Relaxed structures: I-4 Hg2GeSe4(001) on Fd-3m Co3O4(100)

2 cells of Hg2GeSe4(001) on 2 of Co3O4(100), with [100] along [011]; the film is strained by −0.9% and −0.9% in the plane and +1.5% along its normal. The learned potential PET-MAD placed the film on the substrate, for up to three pairs of terminations. DFT then relaxed up to 6 Å on each side of the interface, with the rest of the substrate held and the rest of the film rigid, and the same atoms of each slab alone.

The interface (66 Co, 8 Ge, 16 Hg, 88 O and 32 Se atoms), relaxed in r2SCAN+rVV10:
210
Lattice="5.6737 0 0 0 11.3474 0 0 0 57.6" pbc="T T F"
O 4.109 0 6.95
O 4.109 5.674 6.95
Co 2.837 1.418 7.054
Co 2.837 7.092 7.054
O 1.564 2.837 7.157
O 1.564 8.511 7.157
Co 0 0 8.057
Co 0 5.674 8.057
O 2.837 1.564 8.956
O 2.837 4.109 8.956
O 2.837 7.238 8.956
O 2.837 9.783 8.956
Co 1.418 2.837 9.06
Co 4.255 2.837 9.06
Co 1.418 8.511 9.06
Co 4.255 8.511 9.06
O 0 1.564 9.163
O 0 4.109 9.163
O 0 7.238 9.163
O 0 9.783 9.163
Co 2.837 0 10.063
Co 2.837 5.674 10.063
O 1.272 2.837 10.962
O 4.401 2.837 10.962
O 1.272 8.511 10.962
O 4.401 8.511 10.962
Co 0 1.418 11.066
Co 0 4.255 11.066
Co 0 7.092 11.066
Co 0 9.929 11.066
O 1.272 0 11.169
O 4.401 0 11.169
O 1.272 5.674 11.169
O 4.401 5.674 11.169
Co 2.837 2.837 12.069
Co 2.837 8.511 12.069
O 0 1.272 12.968
O 0 4.401 12.968
O 0 6.946 12.968
O 0 10.075 12.968
Co 1.418 0 13.072
Co 4.255 0 13.072
Co 1.418 5.674 13.072
Co 4.255 5.674 13.072
O 2.837 1.272 13.175
O 2.837 4.401 13.175
O 2.837 6.946 13.175
O 2.837 10.075 13.175
Co 0 2.837 14.075
Co 0 8.511 14.075
O 1.564 0 14.974
O 4.109 0 14.974
O 1.564 5.674 14.974
O 4.109 5.674 14.974
Co 2.837 1.418 15.078
Co 2.837 4.255 15.078
Co 2.837 7.092 15.078
Co 2.837 9.929 15.078
O 1.564 2.837 15.181
O 4.109 2.837 15.181
O 1.564 8.511 15.181
O 4.109 8.511 15.181
Co 0 0 16.081
Co 0 5.674 16.081
O 2.837 1.564 16.98
O 2.837 4.109 16.98
O 2.837 7.238 16.98
O 2.837 9.783 16.98
Co 1.418 2.837 17.084
Co 4.255 2.837 17.084
Co 1.418 8.511 17.084
Co 4.255 8.511 17.084
O 0 1.564 17.187
O 0 4.109 17.187
O 0 7.238 17.187
O 0 9.783 17.187
Co 2.837 0 18.086
Co 2.837 5.674 18.086
O 1.272 2.837 18.986
O 4.401 2.837 18.986
O 1.272 8.511 18.986
O 4.401 8.511 18.986
Co 0 1.418 19.089
Co 0 4.255 19.089
Co 0 7.092 19.089
Co 0 9.929 19.089
O 1.272 0 19.193
O 4.401 0 19.193
O 1.272 5.674 19.193
O 4.401 5.674 19.193
Co 2.837 2.837 20.092
Co 2.837 8.511 20.092
O 0 1.272 20.992
O 0 4.401 20.992
O 0 6.946 20.992
O 0 10.075 20.992
Co 1.418 0 21.095
Co 4.255 0 21.095
Co 1.418 5.674 21.095
Co 4.255 5.674 21.095
O 2.837 1.272 21.199
O 2.837 4.401 21.199
O 2.837 6.946 21.199
O 2.837 10.075 21.199
Co 0 2.837 22.098
Co 0 8.511 22.098
O 1.564 0 22.998
O 4.109 0 22.998
O 1.564 5.674 22.998
O 4.109 5.674 22.998
Co 2.837 1.418 23.101
Co 2.837 4.255 23.101
Co 2.837 7.092 23.101
Co 2.837 9.929 23.101
O 1.564 2.837 23.205
O 4.109 2.837 23.205
O 1.564 8.511 23.205
O 4.109 8.511 23.205
Co 0.002 5.676 24.107
Co 5.67 11.323 24.107
O 2.833 1.564 25
O 2.83 4.111 25
O 2.842 7.227 25.002
O 2.846 9.775 25.003
Co 1.414 2.843 25.096
Co 4.248 2.839 25.088
Co 1.433 8.503 25.117
Co 4.262 8.502 25.11
O 0.003 1.586 25.151
O 5.666 4.106 25.192
O 0.018 7.247 25.209
O 0.013 9.758 25.209
Co 2.885 11.339 26.124
Co 2.85 5.668 26.161
O 1.243 2.847 26.989
O 4.37 2.832 26.982
O 1.304 8.495 27.035
O 4.414 8.5 27.02
O 4.477 0.002 27.104
Co 5.664 1.37 27.057
Co 5.637 4.261 27.109
O 4.443 5.692 27.12
Co 5.673 7.062 27.104
O 1.289 0.01 27.183
O 1.266 5.668 27.231
Co 0.006 9.938 27.154
Co 2.79 2.67 28.063
Co 2.881 8.218 28.106
O 0.041 4.228 28.929
O 0.136 10.064 28.947
Co 1.334 11.341 29.109
O 2.525 1.331 29.249
Co 1.211 5.505 29.223
O 2.501 6.897 29.461
Hg 4.855 2.18 29.704
Se 5.4 7.203 30.029
Se 2.991 9.831 30.005
Se 2.872 4.073 30.331
Ge 1.85 7.921 30.872
Se 0.475 0.678 31.213
Ge 1.788 2.549 31.859
Hg 4.719 5.546 31.99
Hg 3.97 10.571 32.542
Se 2.894 7.192 32.945
Se 0.3 9.118 33.161
Se 0.238 3.7 33.297
Se 3.125 1.513 33.509
Hg 1.631 5.555 34.687
Hg 1.334 10.94 34.667
Se 5.529 1.337 36.001
Se 3.371 4.027 35.993
Se 5.529 7.01 36.001
Se 3.371 9.701 35.993
Hg 1.615 2.685 37.514
Ge 4.447 5.517 37.5
Hg 1.615 8.358 37.514
Ge 4.447 11.191 37.5
Se 2.975 0.932 39.013
Se 0.246 4.431 39.012
Se 2.975 6.606 39.013
Se 0.246 10.104 39.012
Hg 4.447 2.683 40.399
Hg 4.447 8.357 40.399
Se 0.534 1.19 41.744
Se 0.534 6.864 41.744
Se 2.692 4.173 41.751
Se 2.692 9.847 41.751
Ge 1.61 2.68 43.251
Hg 4.452 5.521 43.265
Ge 1.61 8.354 43.251
Hg 4.452 11.195 43.265
Se 3.083 1.594 44.763
Se 0.139 3.769 44.763
Se 3.083 7.267 44.763
Se 0.139 9.443 44.763
Hg 1.61 5.52 46.15
Hg 1.61 11.194 46.15
Se 5.592 1.383 47.486
Se 3.298 3.972 47.487
Se 5.44 6.93 47.492
Se 3.454 9.772 47.483
Hg 1.612 8.352 48.714
Ge 4.439 0.017 49.018
Ge 4.454 5.332 49.02
Hg 1.608 2.673 49.227
Se 2.826 6.498 50.467
Se 0.392 10.201 50.467
Se 3.108 1.018 50.597
Se 0.108 4.327 50.599
Hg 4.449 8.347 50.722

The slab of Fd-3m Co3O4(100) alone (66 Co and 88 O atoms), relaxed in r2SCAN+rVV10:
154
Lattice="5.6737 0 0 0 11.3474 0 0 0 35.84" pbc="T T F"
O 4.109 0 6.784
O 4.109 5.674 6.784
Co 2.837 1.418 6.887
Co 2.837 7.092 6.887
O 1.564 2.837 6.991
O 1.564 8.511 6.991
Co 0 0 7.89
Co 0 5.674 7.89
O 2.837 1.564 8.79
O 2.837 4.109 8.79
O 2.837 7.238 8.79
O 2.837 9.783 8.79
Co 1.418 2.837 8.893
Co 4.255 2.837 8.893
Co 1.418 8.511 8.893
Co 4.255 8.511 8.893
O 0 1.564 8.996
O 0 4.109 8.996
O 0 7.238 8.996
O 0 9.783 8.996
Co 2.837 0 9.896
Co 2.837 5.674 9.896
O 1.272 2.837 10.796
O 4.401 2.837 10.796
O 1.272 8.511 10.796
O 4.401 8.511 10.796
Co 0 1.418 10.899
Co 0 4.255 10.899
Co 0 7.092 10.899
Co 0 9.929 10.899
O 1.272 0 11.002
O 4.401 0 11.002
O 1.272 5.674 11.002
O 4.401 5.674 11.002
Co 2.837 2.837 11.902
Co 2.837 8.511 11.902
O 0 1.272 12.802
O 0 4.401 12.802
O 0 6.946 12.802
O 0 10.075 12.802
Co 1.418 0 12.905
Co 4.255 0 12.905
Co 1.418 5.674 12.905
Co 4.255 5.674 12.905
O 2.837 1.272 13.008
O 2.837 4.401 13.008
O 2.837 6.946 13.008
O 2.837 10.075 13.008
Co 0 2.837 13.908
Co 0 8.511 13.908
O 1.564 0 14.808
O 4.109 0 14.808
O 1.564 5.674 14.808
O 4.109 5.674 14.808
Co 2.837 1.418 14.911
Co 2.837 4.255 14.911
Co 2.837 7.092 14.911
Co 2.837 9.929 14.911
O 1.564 2.837 15.014
O 4.109 2.837 15.014
O 1.564 8.511 15.014
O 4.109 8.511 15.014
Co 0 0 15.914
Co 0 5.674 15.914
O 2.837 1.564 16.814
O 2.837 4.109 16.814
O 2.837 7.238 16.814
O 2.837 9.783 16.814
Co 1.418 2.837 16.917
Co 4.255 2.837 16.917
Co 1.418 8.511 16.917
Co 4.255 8.511 16.917
O 0 1.564 17.02
O 0 4.109 17.02
O 0 7.238 17.02
O 0 9.783 17.02
Co 2.837 0 17.92
Co 2.837 5.674 17.92
O 1.272 2.837 18.82
O 4.401 2.837 18.82
O 1.272 8.511 18.82
O 4.401 8.511 18.82
Co 0 1.418 18.923
Co 0 4.255 18.923
Co 0 7.092 18.923
Co 0 9.929 18.923
O 1.272 0 19.026
O 4.401 0 19.026
O 1.272 5.674 19.026
O 4.401 5.674 19.026
Co 2.837 2.837 19.926
Co 2.837 8.511 19.926
O 0 1.272 20.826
O 0 4.401 20.826
O 0 6.946 20.826
O 0 10.075 20.826
Co 1.418 0 20.929
Co 4.255 0 20.929
Co 1.418 5.674 20.929
Co 4.255 5.674 20.929
O 2.837 1.272 21.032
O 2.837 4.401 21.032
O 2.837 6.946 21.032
O 2.837 10.075 21.032
Co 0 2.837 21.932
Co 0 8.511 21.932
O 1.564 0 22.832
O 4.109 0 22.832
O 1.564 5.674 22.832
O 4.109 5.674 22.832
Co 2.837 1.418 22.935
Co 2.837 4.255 22.935
Co 2.837 7.092 22.935
Co 2.837 9.929 22.935
O 1.564 2.837 23.038
O 4.109 2.837 23.038
O 1.564 8.511 23.038
O 4.109 8.511 23.038
Co 5.669 5.655 23.937
Co 5.669 11.329 23.937
O 2.838 1.558 24.835
O 2.834 4.1 24.832
O 2.838 7.232 24.835
O 2.834 9.774 24.832
Co 1.419 2.833 24.932
Co 4.253 2.835 24.943
Co 1.419 8.507 24.932
Co 4.253 8.508 24.943
O 0 1.58 25.004
O 5.669 4.096 25.042
O 0 7.253 25.004
O 5.669 9.77 25.042
Co 2.924 5.651 25.962
Co 2.924 11.325 25.962
O 1.294 2.83 26.82
O 1.293 8.504 26.82
Co 0.015 1.375 26.887
O 4.421 2.827 26.887
Co 0.015 7.049 26.887
O 4.42 8.501 26.887
O 1.294 0.02 27.009
O 4.474 0.008 26.987
Co 0.02 4.253 26.984
O 1.294 5.694 27.009
O 4.474 5.681 26.987
Co 0.02 9.927 26.984
Co 2.831 2.496 27.883
Co 2.831 8.17 27.883
O 0.312 4.347 28.791
O 0.312 10.021 28.791
Co 1.332 0.032 28.858
Co 1.332 5.706 28.858
O 2.461 1.277 29.133
O 2.46 6.951 29.133

The strained slab of I-4 Hg2GeSe4(001) alone (8 Ge, 16 Hg and 32 Se atoms), relaxed in r2SCAN+rVV10:
56
Lattice="5.6737 0 0 0 11.3474 0 0 0 34.56" pbc="T T F"
Hg 4.565 2.737 6.943
Se 0.57 7.045 7.052
Se 2.885 9.778 7.054
Se 0.753 1.13 7.213
Se 2.703 4.343 7.213
Ge 1.728 8.41 8.54
Ge 1.729 2.736 8.737
Hg 4.714 5.886 8.743
Hg 4.42 10.936 8.742
Se 3.262 1.642 10.163
Se 0.195 3.83 10.161
Se 3.139 7.368 10.202
Se 0.317 9.45 10.202
Hg 1.723 5.562 11.535
Hg 1.732 11.254 11.534
Se 5.648 1.39 12.884
Se 3.49 4.081 12.877
Se 5.648 7.064 12.884
Se 3.49 9.754 12.877
Hg 1.735 2.738 14.398
Ge 4.566 5.571 14.383
Hg 1.735 8.412 14.398
Ge 4.566 11.244 14.383
Se 3.095 0.986 15.896
Se 0.366 4.484 15.896
Se 3.095 6.659 15.896
Se 0.366 10.158 15.896
Hg 4.567 2.737 17.282
Hg 4.567 8.41 17.282
Se 0.654 1.244 18.627
Se 2.811 4.227 18.634
Se 0.654 6.918 18.627
Se 2.811 9.901 18.634
Ge 1.729 2.734 20.134
Hg 4.572 5.575 20.148
Ge 1.729 8.408 20.134
Hg 4.572 11.249 20.148
Se 3.202 1.647 21.646
Se 0.258 3.822 21.646
Se 3.202 7.321 21.646
Se 0.258 9.496 21.646
Hg 1.73 5.573 23.033
Hg 1.73 11.247 23.033
Se 0.037 1.436 24.369
Se 3.417 4.025 24.37
Se 5.559 6.983 24.375
Se 3.574 9.826 24.367
Hg 1.731 8.406 25.597
Ge 4.558 0.07 25.901
Ge 4.573 5.386 25.903
Hg 1.728 2.726 26.11
Se 2.946 6.551 27.35
Se 0.512 10.255 27.35
Se 3.228 1.072 27.48
Se 0.228 4.38 27.482
Hg 4.568 8.4 27.605
